Relaxed structures from a DFT study of interstitial N in SiC (P63mc)

They can include metastable forms and reference structures, such as a clean host or a free molecule. Learned potentials proposed many of the starting structures, and made any amorphous part.

A periodic cell (C48NSi48, charge +3), relaxed in r2SCAN:
97
Lattice="0 0 10.0772 9.2335 5.3309 0 0 10.6619 0" pbc="T T T"
Si 9.229 5.353 -0.001
Si 4.604 8.007 0.001
C 0.416 5.098 1.527
C 1.543 2.621 1.867
C 4.598 2.686 1.89
C 3.134 5.365 1.868
C 6.151 5.372 1.88
C 9.214 5.359 1.891
C 1.504 7.987 1.894
C 4.592 8.015 1.893
C 7.69 8.044 1.893
C 3.045 10.661 1.878
C 6.076 10.691 1.889
C 7.635 13.392 1.887
N 8.758 10.94 2.23
Si 4.662 4.452 2.533
Si 7.667 4.506 2.533
Si 3.065 7.13 2.544
Si 6.12 7.126 2.531
Si 9.215 7.123 2.542
Si 1.512 9.802 2.531
Si 4.551 9.776 2.534
Si 3.096 12.411 2.531
Si 6.114 12.47 2.541
Si 1.825 4.291 2.579
Si 9.156 12.727 2.65
Si 7.412 9.707 2.65
C 3.067 1.789 4.414
C 1.538 4.454 4.398
C 4.61 4.461 4.415
C 7.678 4.465 4.419
C 3.062 7.128 4.425
C 6.136 7.124 4.418
C 9.216 7.127 4.424
C 1.522 9.796 4.419
C 4.596 9.79 4.421
C 6.137 12.458 4.427
C 7.656 9.781 4.472
C 9.216 12.483 4.47
Si 1.528 2.66 5.044
Si 3.086 5.36 5.046
Si 9.22 10.68 5.036
Si 4.598 2.686 5.052
Si 9.218 5.347 5.052
Si 6.144 5.352 5.054
Si 1.546 8.037 5.064
Si 4.604 8.016 5.052
Si 7.673 7.985 5.064
Si 3.062 10.676 5.053
Si 6.106 10.695 5.074
Si 7.649 13.368 5.072
C 1.54 2.673 6.922
C 4.608 2.68 6.931
C 3.081 5.342 6.923
C 6.148 5.347 6.933
C 9.222 5.347 6.933
C 1.532 8.026 6.937
C 4.607 8.014 6.932
C 7.673 8.002 6.938
C 3.07 10.676 6.933
C 6.137 10.678 6.945
C 9.23 10.674 6.931
C 7.681 13.351 6.945
Si 1.56 6.252 7.5
Si 9.225 8.865 7.498
Si 7.665 11.579 7.537
Si 1.532 0.89 7.556
Si 3.076 3.567 7.552
Si 6.137 3.576 7.567
Si 4.621 6.242 7.557
Si 7.686 6.226 7.568
Si 3.078 8.905 7.568
Si 6.139 8.898 7.565
Si 4.598 11.571 7.568
Si 9.223 14.24 7.565
C 1.54 0.889 9.445
C 0.001 3.509 9.414
C 3.079 3.566 9.45
C 4.627 6.237 9.447
C 1.588 6.256 9.417
C 6.151 3.567 9.46
C 7.693 6.237 9.462
C 3.072 8.894 9.463
C 6.145 8.897 9.459
C 4.614 11.564 9.46
C 7.696 11.561 9.457
C 9.227 14.236 9.459
Si 0.039 5.317 9.693
Si 1.561 2.649 10.047
Si 3.113 5.338 10.048
Si 4.617 2.676 10.074
Si 6.157 5.347 10.068
Si 1.526 8.03 10.07
Si 7.668 8.005 10.069
Si 3.074 10.669 10.067
Si 6.139 10.662 10.07
Si 7.692 13.357 10.069

A periodic cell (C48NSi48, charge +2, atomic moments summing to 0.7 μB), relaxed in r2SCAN:
97
Lattice="0 0 10.0772 9.2335 5.3309 0 0 10.6619 0" pbc="T T T"
Si 6.169 5.317 0.015
Si 1.554 7.996 0.005
Si 4.62 8.001 0.015
Si 7.697 7.989 0.015
Si 0.006 10.647 0.009
Si 3.083 10.661 0.015
Si 6.154 10.661 0.008
Si 4.632 13.327 0.005
Si 7.706 13.319 0.016
C 2.671 5.085 1.542
C 1.518 2.589 1.88
C 4.611 2.712 1.908
C 6.245 5.344 1.909
C 1.586 7.955 1.909
C 7.71 7.996 1.905
C 4.68 8.053 1.91
C 0.033 10.631 1.896
C 3.095 10.672 1.906
C 6.154 10.693 1.895
C 9.166 10.668 1.88
C 7.719 13.323 1.907
N 3.57 5.61 2.297
Si 9.213 7.059 2.543
Si 1.564 9.775 2.543
Si 4.641 9.825 2.548
Si 7.65 9.767 2.542
Si 6.177 12.447 2.542
Si 7.759 15.086 2.55
Si 1.296 4.292 2.553
Si 0.014 7.1 2.551
Si 6.191 7.121 2.558
Si 3.084 12.441 2.55
Si 4.872 4.391 2.667
Si 3.166 7.345 2.669
C 0.007 1.77 4.428
C 1.548 4.438 4.398
C 0.019 7.106 4.436
C 6.168 7.106 4.445
C 1.555 9.778 4.431
C 4.635 9.782 4.437
C 7.699 9.77 4.427
C 3.094 12.441 4.435
C 6.175 12.438 4.431
C 7.719 15.101 4.437
C 4.67 4.423 4.498
C 3.099 7.146 4.498
Si 1.548 2.65 5.049
Si 0 5.331 5.049
Si 3.096 5.332 5.038
Si 6.205 5.34 5.094
Si 1.533 8.018 5.079
Si 4.657 8.021 5.094
Si 7.71 7.996 5.064
Si 0.018 10.66 5.065
Si 3.094 10.662 5.064
Si 6.17 10.665 5.065
Si 4.641 13.301 5.077
Si 7.711 13.326 5.064
C 1.536 2.653 6.926
C 3.082 5.323 6.936
C 1.545 8.008 6.949
C 7.703 7.992 6.946
C 0.008 10.656 6.948
C 3.089 10.658 6.946
C 6.163 10.657 6.948
C 9.23 10.651 6.926
C 4.638 13.312 6.948
C 7.705 13.324 6.947
C 6.176 5.328 6.967
C 4.634 7.999 6.966
Si 3.084 3.517 7.515
Si 1.52 6.228 7.515
Si 0.005 3.547 7.564
Si 4.639 6.222 7.563
Si 7.714 6.221 7.586
Si 0.005 8.884 7.583
Si 3.09 8.887 7.58
Si 6.175 8.886 7.585
Si 1.547 11.537 7.567
Si 4.627 11.539 7.583
Si 7.695 11.549 7.567
Si 6.171 14.208 7.581
C 3.073 3.485 9.41
C 1.485 6.236 9.41
C 0.003 3.547 9.46
C 4.61 6.205 9.48
C 7.701 6.214 9.478
C 0.01 8.874 9.478
C 3.088 8.883 9.475
C 6.162 8.879 9.477
C 1.54 11.529 9.458
C 7.685 11.549 9.458
C 4.62 11.551 9.477
C 6.167 14.211 9.475
Si 3.024 5.288 9.784
Si 1.521 2.629 10.063
Si 9.202 10.652 10.063

A periodic cell (C48NSi48, charge +2, atomic moments summing to 0.7 μB), relaxed in r2SCAN:
97
Lattice="0 0 10.0772 9.2335 5.3309 0 0 10.6619 0" pbc="T T T"
Si 1.53 2.674 0
Si 4.61 2.662 0
Si 3.08 10.65 -0.001
N 8.755 15.715 1.478
C 1.598 2.726 1.892
C 4.623 2.67 1.89
C 0.006 5.345 1.89
C 6.083 5.338 1.867
C 3.07 5.355 1.878
C 1.538 8.023 1.892
C 4.631 7.996 1.889
C 7.716 7.984 1.892
C 6.172 10.645 1.878
C 3.159 10.684 1.891
C 7.663 13.262 1.867
C 0.424 0.246 2.225
Si 3.106 1.794 2.542
Si 7.452 4.303 2.512
Si 4.566 4.44 2.524
Si 1.553 4.498 2.532
Si -0.001 7.115 2.531
Si 3.094 7.109 2.522
Si 6.16 7.106 2.531
Si 4.671 9.759 2.532
Si 7.703 9.788 2.523
Si 6.127 12.397 2.524
Si 0.062 2.035 2.651
Si 1.792 9.7 2.651
C 3.081 1.78 4.431
C 4.614 4.443 4.41
C 1.547 4.452 4.421
C 7.706 4.45 4.361
C 0.008 7.113 4.417
C 3.089 7.108 4.412
C 6.163 7.114 4.417
C 4.629 9.777 4.421
C 7.7 9.785 4.412
C 6.153 12.438 4.41
C 0.011 1.819 4.489
C 1.579 9.764 4.489
Si 0.01 0.007 5.034
Si 4.624 2.67 5.048
Si 0.006 5.334 5.047
Si 3.085 5.336 5.049
Si 6.148 5.339 5.024
Si 4.622 8.001 5.047
Si 6.162 10.667 5.049
Si 7.697 13.318 5.024
Si 1.571 2.691 5.08
Si 1.554 7.966 5.061
Si 7.676 8.026 5.061
Si 3.115 10.677 5.08
C 4.616 2.665 6.93
C 0.001 5.331 6.93
C 3.076 5.328 6.931
C 6.145 5.324 6.902
C 9.222 5.325 6.925
C 1.55 7.984 6.93
C 4.617 7.998 6.929
C 7.689 8.013 6.93
C 6.152 10.662 6.931
C 7.683 13.322 6.902
C 1.544 2.668 6.955
C 3.083 10.665 6.955
Si 6.152 3.552 7.545
Si 4.609 6.222 7.547
Si 7.662 6.235 7.504
Si 7.693 11.543 7.547
Si 9.23 14.18 7.504
Si 1.542 0.89 7.556
Si 0 3.56 7.564
Si 3.087 3.557 7.569
Si 1.54 6.211 7.565
Si 3.083 8.882 7.564
Si 6.149 8.89 7.565
Si 4.624 11.557 7.569
C 6.149 3.551 9.443
C 4.598 6.221 9.439
C 7.636 6.239 9.393
C 7.686 11.534 9.439
C 9.221 14.156 9.393
C 1.507 0.87 9.487
C 3.074 3.549 9.46
C 1.533 6.222 9.46
C 3.079 8.883 9.458
C 6.155 8.88 9.459
C 9.232 8.888 9.459
C 4.61 11.55 9.46
Si 9.15 5.283 9.782
Si 6.114 5.327 10.048
Si 7.669 13.295 10.047
Si 3.067 5.331 10.068
Si 1.545 7.998 10.068
Si 4.618 7.992 10.076
Si 7.699 8.002 10.068
Si 6.15 10.654 10.068
Si 9.229 10.666 10.076

A periodic cell (C92NSi92, charge -1), relaxed in r2SCAN:
185
Lattice="1.5389 7.9964 10.0772 10.7724 7.9964 0 -9.2335 10.6619 0" pbc="T T T"
Si -1.527 2.672 0.007
Si 1.527 2.683 0.008
Si -0.001 5.34 0.002
Si 6.153 5.33 0.007
Si -6.167 10.661 0.002
Si 6.167 10.656 0.001
Si -4.63 13.325 0.01
Si 4.626 13.311 0.002
Si 3.086 15.96 0.003
C 1.516 18.219 1.762
C 1.561 2.778 1.884
C -0.002 5.362 1.894
C 3.1 5.375 1.883
C -4.622 7.995 1.886
C -1.54 8.005 1.879
C 1.543 8.006 1.881
C 4.631 8.008 1.884
C 7.707 7.987 1.881
C -3.095 10.648 1.881
C 6.184 10.648 1.891
C -6.186 10.661 1.881
C -0.005 10.651 1.878
C 3.086 10.651 1.883
C 9.224 10.736 1.891
C -4.642 13.32 1.897
C -1.569 13.278 1.885
C 1.537 13.29 1.882
C 4.637 13.283 1.888
C 7.68 13.356 1.882
C -0.049 15.859 1.865
C 3.124 15.876 1.877
C -3.081 15.985 1.892
Si -1.566 4.503 2.525
Si 1.572 4.522 2.524
Si -3.083 7.127 2.516
Si 0.001 7.131 2.518
Si 3.093 7.136 2.517
Si 6.161 7.108 2.519
Si -4.638 9.774 2.514
Si -1.547 9.775 2.513
Si 1.541 9.776 2.512
Si 4.634 9.777 2.518
Si 7.735 9.768 2.535
Si -6.205 12.443 2.535
Si -3.105 12.416 2.518
Si -0.01 12.419 2.512
Si 3.083 12.421 2.515
Si 6.17 12.422 2.522
Si -1.569 15.041 2.517
Si 4.641 15.049 2.52
Si -4.623 15.105 2.52
Si 1.543 15.06 2.511
Si -0.065 17.609 2.473
Si 3.103 17.651 2.496
Si 10.79 10.151 2.703
N 1.679 19.186 2.813
C 1.564 4.51 4.42
C 0.002 7.132 4.413
C 3.09 7.134 4.413
C -4.622 9.78 4.408
C -1.542 9.78 4.41
C 1.541 9.78 4.41
C 4.626 9.784 4.414
C 7.717 9.784 4.428
C -3.09 12.434 4.413
C -0.006 12.434 4.409
C 3.079 12.435 4.412
C 6.163 12.439 4.418
C -6.182 12.452 4.428
C 9.208 12.5 4.42
C -4.616 15.109 4.412
C -1.546 15.087 4.411
C 1.539 15.091 4.409
C 4.628 15.083 4.415
C 7.688 15.128 4.412
C -0.025 17.732 4.361
C 3.116 17.705 4.391
C -3.077 17.774 4.412
C 1.538 20.698 4.576
Si 1.555 18.763 4.691
Si -0.002 5.356 5.037
Si -1.541 8.008 5.038
Si 1.544 8.008 5.039
Si 4.628 8.009 5.039
Si -3.085 10.661 5.034
Si -0.001 10.663 5.035
Si 3.081 10.664 5.038
Si 6.167 10.664 5.042
Si -4.626 13.328 5.037
Si -1.547 13.32 5.037
Si 1.535 13.323 5.032
Si 4.62 13.32 5.041
Si 7.68 13.36 5.046
Si -6.136 16.024 5.041
Si -3.073 15.992 5.035
Si 0.001 15.991 5.028
Si 3.083 15.977 5.04
Si 6.148 16.002 5.035
Si 4.595 18.65 5.026
Si -1.518 18.651 5.023
Si 9.205 10.746 5.108
Si 3.104 21.411 5.106
C 1.538 18.678 6.837
C 1.541 7.994 6.929
C -3.079 10.662 6.923
C -0.001 10.661 6.924
C 3.076 10.663 6.928
C 6.154 10.667 6.931
C -4.612 13.327 6.926
C -1.537 13.325 6.926
C 1.539 13.326 6.922
C 4.615 13.327 6.931
C 7.686 13.338 6.936
C 10.768 13.328 6.921
C -6.141 15.997 6.925
C -3.077 15.995 6.925
C 0.001 15.992 6.916
C 3.078 15.985 6.925
C 6.153 16 6.925
C 9.235 15.996 6.927
C -4.613 18.666 6.929
C -1.536 18.657 6.914
C 4.613 18.659 6.917
C -0.028 21.348 6.973
C 3.102 21.348 6.97
Si -7.691 16.864 7.545
Si -1.533 16.883 7.547
Si 1.54 16.919 7.508
Si 0.021 19.539 7.524
Si 3.055 19.54 7.524
Si 0.002 8.886 7.56
Si 3.078 8.888 7.564
Si -1.54 11.55 7.557
Si 1.536 11.553 7.554
Si 4.614 11.552 7.561
Si 7.679 11.561 7.584
Si -3.075 14.216 7.553
Si 0.003 14.221 7.552
Si 3.074 14.219 7.559
Si 6.15 14.226 7.559
Si 9.233 14.217 7.558
Si -4.613 16.888 7.56
Si 4.61 16.885 7.55
Si 7.694 16.883 7.555
Si -3.07 19.549 7.556
Si 6.151 19.544 7.552
Si 1.537 22.212 7.567
Si 4.633 22.216 7.575
C 1.537 11.561 9.448
C -3.078 14.213 9.447
C 0.001 14.219 9.449
C -1.545 16.877 9.444
C 1.538 16.883 9.428
C 4.621 16.88 9.447
C 7.702 16.878 9.447
C -0.007 19.534 9.437
C 3.077 19.532 9.437
C 6.164 19.536 9.449
C 3.077 24.824 9.422
C 3.067 8.891 9.464
C -1.533 11.55 9.452
C 4.611 11.556 9.454
C 3.077 14.219 9.454
C 6.158 14.221 9.451
C 9.236 14.207 9.453
C -4.621 16.879 9.454
C 10.779 16.882 9.456
C -3.084 19.547 9.451
C -1.553 22.213 9.472
C 1.533 22.184 9.451
C 4.629 22.189 9.457
Si 3.076 26.595 10.044
Si -1.539 13.332 10.071
Si 4.62 13.337 10.074
Si -3.082 15.991 10.075
Si 0.001 16 10.062
Si 3.076 16.001 10.064
Si 6.161 15.997 10.073
Si 9.241 15.988 10.075
Si -1.545 18.654 10.067
Si 1.535 18.652 10.059
Si 4.617 18.655 10.067
Si -0.012 21.302 10.072
Si 3.079 21.301 10.069
Si 1.532 23.949 10.067

A periodic cell (C92NSi92, charge +1), relaxed in r2SCAN:
185
Lattice="1.5389 7.9964 10.0772 10.7724 7.9964 0 -9.2335 10.6619 0" pbc="T T T"
Si 3.073 5.329 0
Si 6.148 5.339 0.012
Si 4.615 7.996 0
Si 6.159 10.657 -0.001
Si -4.628 13.325 0.013
Si -1.546 13.325 0.003
Si 1.545 13.323 0
Si 4.631 13.319 0.008
C 1.539 18.554 1.785
C 1.516 2.648 1.886
C 0 5.333 1.893
C 3.073 5.324 1.888
C -4.619 7.995 1.885
C -1.538 7.998 1.881
C 1.54 7.996 1.88
C 4.62 7.994 1.887
C 7.7 7.994 1.892
C -6.16 10.659 1.891
C -3.08 10.659 1.884
C 0.001 10.656 1.88
C 3.083 10.655 1.884
C 6.167 10.655 1.891
C 9.242 10.658 1.877
C -4.633 13.321 1.901
C -1.547 13.314 1.886
C 1.54 13.311 1.885
C 4.625 13.313 1.89
C 7.695 13.325 1.884
C -3.08 15.993 1.895
C -0.006 15.963 1.878
C 3.083 15.966 1.88
Si 10.753 9.654 2.304
Si 1.532 4.441 2.514
Si -1.539 4.453 2.51
Si -3.078 7.113 2.513
Si 0.001 7.116 2.513
Si 3.079 7.109 2.514
Si 6.157 7.108 2.522
Si -4.617 9.771 2.517
Si -1.539 9.774 2.514
Si 1.541 9.771 2.514
Si 4.623 9.771 2.517
Si 7.71 9.772 2.523
Si -6.177 12.434 2.529
Si -3.086 12.431 2.52
Si -0.003 12.428 2.515
Si 3.082 12.429 2.516
Si 6.161 12.433 2.519
Si -4.619 15.102 2.519
Si -1.547 15.087 2.515
Si 1.539 15.084 2.512
Si 4.624 15.087 2.514
Si -0.01 17.728 2.49
Si 3.09 17.73 2.49
N 1.483 19.883 3.987
C 1.556 4.523 4.414
C 0 7.137 4.408
C 3.092 7.134 4.41
C -4.632 9.784 4.412
C -1.546 9.782 4.409
C 1.541 9.778 4.408
C 4.627 9.781 4.413
C 7.726 9.793 4.428
C -3.088 12.431 4.414
C -0.004 12.431 4.408
C 3.08 12.43 4.41
C 6.16 12.44 4.416
C -6.184 12.452 4.435
C 9.196 12.55 4.407
C -4.612 15.11 4.414
C -1.553 15.075 4.408
C 1.54 15.076 4.408
C 4.63 15.076 4.408
C 7.679 15.142 4.409
C -0.027 17.68 4.392
C 3.117 17.682 4.392
C -3.063 17.779 4.415
C 1.536 20.948 4.777
Si -0.007 5.383 5.041
Si -1.545 8.014 5.033
Si 1.544 8.011 5.032
Si 4.633 8.01 5.036
Si -3.087 10.66 5.035
Si -0.002 10.66 5.03
Si 3.079 10.661 5.034
Si 6.152 10.669 5.044
Si -4.606 13.332 5.045
Si -1.545 13.31 5.036
Si 1.538 13.307 5.034
Si 4.616 13.313 5.038
Si 7.655 13.39 5.041
Si -0.016 15.928 5.035
Si 3.097 15.929 5.035
Si -6.118 16.038 5.04
Si -3.068 15.995 5.037
Si 6.142 16.006 5.035
Si 1.551 18.42 4.98
Si -1.516 18.656 5.039
Si 4.604 18.653 5.042
Si 9.075 10.867 5.154
Si 3.235 21.492 5.184
C 1.542 7.995 6.92
C -3.08 10.661 6.922
C -0.003 10.658 6.919
C 3.077 10.66 6.921
C 6.153 10.668 6.933
C -4.607 13.332 6.933
C -1.538 13.322 6.923
C 1.537 13.32 6.922
C 4.612 13.324 6.927
C 7.682 13.344 6.933
C 10.768 13.336 6.922
C -6.139 16 6.925
C -3.069 15.995 6.925
C 0 15.983 6.92
C 3.079 15.983 6.92
C 6.148 15.999 6.924
C 9.228 15.996 6.921
C -4.607 18.663 6.923
C -1.532 18.661 6.922
C 1.544 18.687 6.856
C 4.616 18.66 6.924
C -0.028 21.364 7.003
C 3.116 21.365 7.022
Si -0.004 8.883 7.545
Si 3.084 8.885 7.547
Si 1.536 11.546 7.549
Si -7.687 16.876 7.542
Si 1.54 16.878 7.539
Si -0.007 19.554 7.547
Si -1.541 11.547 7.552
Si 4.608 11.55 7.559
Si 7.656 11.579 7.603
Si -3.066 14.218 7.561
Si 0.002 14.206 7.559
Si 3.072 14.207 7.56
Si 6.141 14.226 7.563
Si 9.226 14.227 7.561
Si -4.604 16.891 7.559
Si -1.532 16.88 7.556
Si 4.612 16.881 7.558
Si 7.69 16.883 7.556
Si 6.161 19.547 7.559
Si -3.075 19.551 7.559
Si 3.091 19.552 7.555
Si 1.541 22.24 7.595
Si 4.661 22.235 7.608
C 3.078 8.877 9.438
C -1.54 11.548 9.446
C 1.537 11.549 9.444
C -1.536 16.882 9.448
C 1.54 16.888 9.434
C 4.616 16.88 9.449
C 10.773 16.874 9.438
C 0.004 19.546 9.44
C 3.077 19.542 9.444
C 3.08 24.841 9.421
C 4.611 11.547 9.454
C -3.072 14.215 9.453
C 0.002 14.213 9.451
C 3.074 14.213 9.452
C 6.149 14.217 9.455
C 9.231 14.214 9.455
C -4.613 16.883 9.453
C 7.694 16.878 9.45
C -3.075 19.549 9.453
C 6.159 19.542 9.453
C -1.554 22.22 9.48
C 1.537 22.209 9.467
C 4.637 22.209 9.477
Si 1.54 7.951 10.006
Si -0.005 10.663 10.052
Si 3.073 10.658 10.058
Si -1.537 13.325 10.074
Si 1.538 13.325 10.075
Si -3.074 15.992 10.075
Si 0.001 15.992 10.069
Si 3.078 15.992 10.069
Si 9.232 15.993 10.074
Si -4.614 18.659 10.073
Si -1.537 18.657 10.073
Si 1.54 18.658 10.072
Si 4.619 18.654 10.074
Si 1.536 23.98 10.074
Si 4.625 23.98 10.076

A periodic cell (C92NSi92, atomic moments summing to 0.5 μB), relaxed in r2SCAN:
185
Lattice="1.5389 7.9964 10.0772 10.7724 7.9964 0 -9.2335 10.6619 0" pbc="T T T"
Si -3.074 5.327 0
Si -0.001 5.327 0.004
Si 3.074 5.33 0.001
Si 6.148 5.339 0.012
Si 6.16 10.657 -0.001
Si -4.627 13.328 0.014
Si 4.63 13.319 0.006
C 1.539 18.537 1.759
C 1.52 2.652 1.883
C 0.001 5.33 1.897
C 3.076 5.327 1.887
C -4.619 7.994 1.883
C -1.538 7.997 1.88
C 1.54 7.996 1.878
C 4.622 7.996 1.884
C 7.702 7.992 1.888
C 9.252 10.649 1.879
C -6.162 10.659 1.889
C -3.082 10.658 1.881
C 0 10.655 1.876
C 3.083 10.655 1.881
C 6.172 10.654 1.89
C -4.633 13.321 1.9
C -1.548 13.312 1.885
C 1.541 13.309 1.882
C 4.626 13.31 1.889
C 7.698 13.322 1.886
C -3.078 15.995 1.895
C -0.005 15.958 1.875
C 3.084 15.961 1.877
Si 10.771 9.633 2.329
Si -1.534 4.439 2.527
Si 1.534 4.44 2.529
Si -3.079 7.11 2.514
Si 0.001 7.113 2.514
Si 3.082 7.111 2.514
Si 6.161 7.11 2.521
Si -4.621 9.772 2.516
Si -1.541 9.774 2.512
Si 1.541 9.771 2.511
Si 4.627 9.773 2.517
Si 7.721 9.769 2.528
Si -6.182 12.436 2.533
Si -3.089 12.431 2.519
Si -0.003 12.428 2.512
Si 3.083 12.428 2.515
Si 6.164 12.431 2.521
Si -4.619 15.104 2.519
Si -1.546 15.085 2.514
Si 1.54 15.082 2.51
Si 4.623 15.085 2.513
Si -0.004 17.727 2.488
Si 3.082 17.73 2.489
N 1.53 19.825 3.948
C 1.584 4.559 4.42
C -0.001 7.14 4.407
C 3.101 7.151 4.408
C -4.637 9.786 4.409
C -1.547 9.784 4.407
C 1.542 9.782 4.405
C 4.633 9.787 4.412
C 7.731 9.79 4.43
C -3.092 12.432 4.413
C -0.006 12.43 4.407
C 3.08 12.431 4.41
C 6.163 12.44 4.416
C -6.192 12.461 4.432
C 9.187 12.552 4.418
C -4.613 15.114 4.412
C -1.558 15.068 4.407
C 1.537 15.072 4.408
C 4.631 15.071 4.407
C 7.677 15.147 4.409
C -0.038 17.66 4.39
C 3.114 17.665 4.391
C -3.065 17.78 4.413
C 1.538 20.958 4.734
Si -0.004 5.376 5.034
Si -1.546 8.015 5.03
Si 1.545 8.012 5.028
Si 4.636 8.017 5.034
Si -3.092 10.661 5.032
Si -0.002 10.661 5.029
Si 3.082 10.662 5.032
Si 6.166 10.669 5.043
Si -4.62 13.333 5.04
Si -1.55 13.308 5.034
Si 1.537 13.307 5.033
Si 4.621 13.311 5.037
Si 7.662 13.39 5.042
Si -0.023 15.925 5.032
Si 3.097 15.929 5.031
Si -3.071 15.994 5.034
Si 6.139 16.008 5.032
Si -6.117 16.054 5.036
Si 1.537 18.437 4.952
Si -1.511 18.653 5.032
Si 4.589 18.659 5.032
Si 3.189 21.508 5.15
Si 9.121 10.845 5.152
C 1.539 18.686 6.845
C 1.542 7.995 6.917
C -3.08 10.661 6.92
C -0.002 10.659 6.917
C 3.078 10.661 6.92
C 6.153 10.67 6.933
C -4.608 13.332 6.93
C -1.538 13.322 6.923
C 1.537 13.319 6.922
C 4.612 13.325 6.927
C 7.68 13.348 6.935
C 10.768 13.337 6.918
C -6.135 16.006 6.923
C -3.069 15.996 6.924
C -0.001 15.981 6.92
C 3.077 15.982 6.919
C 6.147 16.001 6.922
C 9.228 15.998 6.918
C -4.607 18.666 6.921
C -1.533 18.661 6.919
C 4.613 18.662 6.918
C -0.046 21.376 7.01
C 3.121 21.376 7.006
Si -0.003 8.883 7.544
Si 3.084 8.885 7.547
Si -7.688 16.871 7.537
Si 1.538 16.886 7.53
Si -0.005 19.565 7.535
Si 3.084 19.566 7.533
Si -1.541 11.546 7.553
Si 1.537 11.545 7.552
Si 4.612 11.55 7.559
Si 7.66 11.581 7.606
Si -3.069 14.217 7.558
Si 0.001 14.207 7.558
Si 3.072 14.209 7.559
Si 6.143 14.227 7.561
Si 9.229 14.225 7.558
Si -4.605 16.892 7.557
Si -1.533 16.882 7.553
Si 4.61 16.884 7.552
Si 7.689 16.884 7.553
Si 6.157 19.548 7.553
Si -3.073 19.553 7.556
Si 1.537 22.233 7.581
Si 4.654 22.235 7.598
C 3.077 8.877 9.437
C -1.538 11.546 9.446
C 1.537 11.549 9.445
C -1.536 16.882 9.447
C 1.539 16.888 9.43
C 4.615 16.881 9.445
C 7.694 16.879 9.448
C 10.774 16.872 9.435
C 0.003 19.547 9.436
C 3.075 19.544 9.434
C 6.158 19.542 9.449
C 3.081 24.833 9.41
C 4.611 11.548 9.453
C -3.071 14.214 9.452
C 0.002 14.211 9.451
C 3.074 14.212 9.452
C 6.149 14.22 9.454
C 9.232 14.213 9.454
C -4.611 16.883 9.451
C -3.075 19.55 9.451
C -1.559 22.224 9.485
C 1.536 22.206 9.461
C 4.639 22.208 9.474
Si -7.694 18.602 10.001
Si 0 10.658 10.062
Si 3.074 10.659 10.065
Si -3.074 15.992 10.073
Si 0.002 15.992 10.067
Si 3.076 15.993 10.066
Si 6.154 15.994 10.075
Si 9.234 15.991 10.073
Si -4.615 18.66 10.074
Si -1.536 18.659 10.07
Si 1.539 18.661 10.065
Si 4.616 18.656 10.068
Si -0.008 21.322 10.075
Si 3.083 21.32 10.071
Si 1.538 23.975 10.069
Si 4.625 23.977 10.072
